Relaxed structures: P63mc CdSe(10-10) on Fm-3m PbS(100)

3 cells of CdSe(10-10) on 5 of PbS(100), with [1-210] along [011]; the film is strained by −0.6% and −2.9% in the plane and +2.0% along its normal. The learned potential PET-MAD placed the film on the substrate, for up to three pairs of terminations. DFT then relaxed up to 6 Å on each side of the interface, with the rest of the substrate held and the rest of the film rigid, and the same atoms of each slab alone.

The interface (36 Cd, 40 Pb, 40 S and 36 Se atoms), relaxed in r2SCAN+rVV10:
152
Lattice="4.2033 0 0 0 21.0166 0 0 0 57.6" pbc="T T F"
S 0.006 0.008 6.713
Pb 2.106 2.104 6.667
S 0.006 4.211 6.713
Pb 2.106 6.307 6.667
S 0.006 8.414 6.713
Pb 2.106 10.511 6.667
S 0.006 12.618 6.713
Pb 2.106 14.714 6.667
S 0.006 16.821 6.713
Pb 2.106 18.917 6.667
S 2.107 2.099 9.444
S 2.107 6.302 9.444
S 2.107 10.505 9.444
S 2.107 14.709 9.444
S 2.107 18.912 9.444
Pb 0.003 4.201 9.488
Pb 0.003 8.404 9.488
Pb 0.003 12.607 9.488
Pb 0.003 16.811 9.488
Pb 0.003 21.014 9.488
S 0 0 12.597
Pb 2.102 2.102 12.597
S 0 4.203 12.597
Pb 2.102 6.305 12.597
S 0 8.407 12.597
Pb 2.102 10.508 12.597
S 0 12.61 12.597
Pb 2.102 14.712 12.597
S 0 16.813 12.597
Pb 2.102 18.915 12.597
Pb 0 0 15.569
S 2.102 2.102 15.569
Pb 0 4.203 15.569
S 2.102 6.305 15.569
Pb 0 8.407 15.569
S 2.102 10.508 15.569
Pb 0 12.61 15.569
S 2.102 14.712 15.569
Pb 0 16.813 15.569
S 2.102 18.915 15.569
S 0 0 18.542
Pb 2.102 2.102 18.542
S 0 4.203 18.542
Pb 2.102 6.305 18.542
S 0 8.407 18.542
Pb 2.102 10.508 18.542
S 0 12.61 18.542
Pb 2.102 14.712 18.542
S 0 16.813 18.542
Pb 2.102 18.915 18.542
Pb 0 0 21.514
S 2.102 2.102 21.514
Pb 0 4.203 21.514
S 2.102 6.305 21.514
Pb 0 8.407 21.514
S 2.102 10.508 21.514
Pb 0 12.61 21.514
S 2.102 14.712 21.514
Pb 0 16.813 21.514
S 2.102 18.915 21.514
Pb 2.123 2.099 24.532
S 4.2 4.167 24.512
Pb 2.114 6.286 24.477
S 4.193 12.564 24.525
Pb 2.083 18.933 24.528
S 4.189 0.025 24.6
S 0.011 8.413 24.62
Pb 2.121 10.514 24.561
Pb 2.09 14.675 24.567
S 4.191 16.79 24.637
S 2.129 6.276 27.207
S 2.084 18.853 27.262
Pb 0.035 4.311 27.432
Pb 0.073 8.286 27.418
S 2.113 14.7 27.381
Pb 4.173 16.819 27.393
Pb 4.163 12.676 27.499
Pb 4.149 20.917 27.529
S 2.184 10.369 27.629
S 2.216 2.084 27.779
Cd 2.838 2.743 30.247
Cd 2.857 10.056 30.225
Se 3.409 5.328 30.261
Se 3.433 19.652 30.338
Se 3.389 12.609 30.395
Cd 3.263 17.202 30.897
Se 0.846 8.874 31.434
Cd 1.303 6.192 31.525
Se 1.178 15.896 31.632
Se 0.802 1.946 31.664
Cd 1.329 20.403 31.713
Cd 1.281 13.199 31.772
Cd 1.181 9.617 33.984
Cd 1.19 2.818 34.127
Se 1.203 5.448 34.082
Cd 1.188 16.762 34.143
Se 1.199 19.385 34.139
Se 1.198 12.294 34.2
Se 3.289 1.89 35.442
Cd 3.288 6.259 35.419
Se 3.289 8.896 35.442
Cd 3.288 13.265 35.419
Se 3.289 15.902 35.442
Cd 3.288 20.27 35.419
Cd 3.289 2.755 37.938
Se 3.289 5.393 37.914
Cd 3.289 9.761 37.938
Se 3.289 12.398 37.914
Cd 3.289 16.766 37.938
Se 3.289 19.404 37.914
Cd 1.187 6.259 39.241
Cd 1.187 13.265 39.241
Cd 1.187 20.27 39.241
Se 1.188 1.89 39.264
Se 1.188 8.896 39.264
Se 1.188 15.902 39.264
Se 1.188 5.393 41.736
Se 1.188 12.398 41.736
Se 1.188 19.404 41.736
Cd 1.188 2.755 41.76
Cd 1.188 9.761 41.76
Cd 1.188 16.766 41.76
Se 3.289 1.89 43.086
Cd 3.288 6.259 43.063
Se 3.289 8.896 43.086
Cd 3.288 13.265 43.063
Se 3.289 15.902 43.086
Cd 3.288 20.27 43.063
Cd 3.289 2.755 45.581
Se 3.289 5.393 45.558
Cd 3.289 9.761 45.581
Se 3.289 12.398 45.558
Cd 3.289 16.766 45.581
Se 3.289 19.404 45.558
Cd 1.189 6.317 46.818
Cd 1.189 13.323 46.818
Cd 1.189 20.328 46.818
Se 1.188 1.945 46.95
Se 1.188 8.95 46.95
Se 1.188 15.956 46.95
Se 1.189 5.453 49.325
Se 1.189 12.459 49.325
Se 1.189 19.464 49.325
Cd 1.192 2.754 49.51
Cd 1.192 9.759 49.51
Cd 1.192 16.765 49.51
Cd 3.29 6.791 50.04
Cd 3.29 13.796 50.04
Cd 3.29 20.802 50.04
Se 3.293 2.131 50.937
Se 3.293 9.136 50.937
Se 3.293 16.142 50.937

The strained slab of P63mc CdSe(10-10) alone (36 Cd and 36 Se atoms), relaxed in r2SCAN+rVV10:
72
Lattice="4.2033 0 0 0 21.0166 0 0 0 34.56" pbc="T T F"
Se 3.299 5.612 6.845
Se 3.299 12.618 6.845
Se 3.3 19.622 6.844
Cd 3.297 3.264 7.742
Cd 3.297 10.271 7.74
Cd 3.298 17.276 7.742
Cd 1.198 6.235 8.269
Cd 1.198 13.24 8.27
Cd 1.199 20.244 8.27
Se 1.196 1.926 8.457
Se 1.196 8.933 8.457
Se 1.196 15.938 8.458
Se 1.194 5.424 10.83
Se 1.194 12.43 10.831
Se 1.194 19.435 10.831
Cd 1.196 2.792 10.962
Cd 1.196 9.798 10.961
Cd 1.196 16.804 10.962
Se 3.296 1.867 12.222
Cd 3.296 6.236 12.198
Se 3.296 8.873 12.222
Cd 3.296 13.241 12.198
Se 3.296 15.878 12.222
Cd 3.296 20.247 12.198
Cd 3.296 2.732 14.717
Se 3.296 5.369 14.693
Cd 3.296 9.737 14.717
Se 3.296 12.375 14.693
Cd 3.296 16.743 14.717
Se 3.296 19.38 14.693
Se 1.195 1.867 16.043
Cd 1.194 6.236 16.02
Se 1.195 8.873 16.043
Cd 1.194 13.241 16.02
Se 1.195 15.878 16.043
Cd 1.194 20.247 16.02
Cd 1.195 2.732 18.539
Se 1.195 5.369 18.515
Cd 1.195 9.737 18.539
Se 1.195 12.375 18.515
Cd 1.195 16.743 18.539
Se 1.195 19.38 18.515
Cd 3.296 6.236 19.842
Cd 3.296 13.241 19.842
Cd 3.296 20.247 19.842
Se 3.296 1.867 19.865
Se 3.296 8.873 19.865
Se 3.296 15.878 19.865
Se 3.296 5.369 22.337
Se 3.296 12.375 22.337
Se 3.296 19.38 22.337
Cd 3.296 2.732 22.361
Cd 3.296 9.737 22.361
Cd 3.296 16.743 22.361
Cd 1.196 6.294 23.597
Cd 1.196 13.299 23.597
Cd 1.196 20.305 23.597
Se 1.195 1.921 23.729
Se 1.195 8.927 23.729
Se 1.195 15.932 23.729
Se 1.196 5.43 26.104
Se 1.196 12.435 26.104
Se 1.196 19.441 26.104
Cd 1.199 2.731 26.29
Cd 1.199 9.736 26.29
Cd 1.199 16.742 26.29
Cd 3.297 6.767 26.819
Cd 3.297 13.773 26.819
Cd 3.297 20.779 26.819
Se 3.3 2.108 27.716
Se 3.3 9.113 27.716
Se 3.3 16.119 27.716
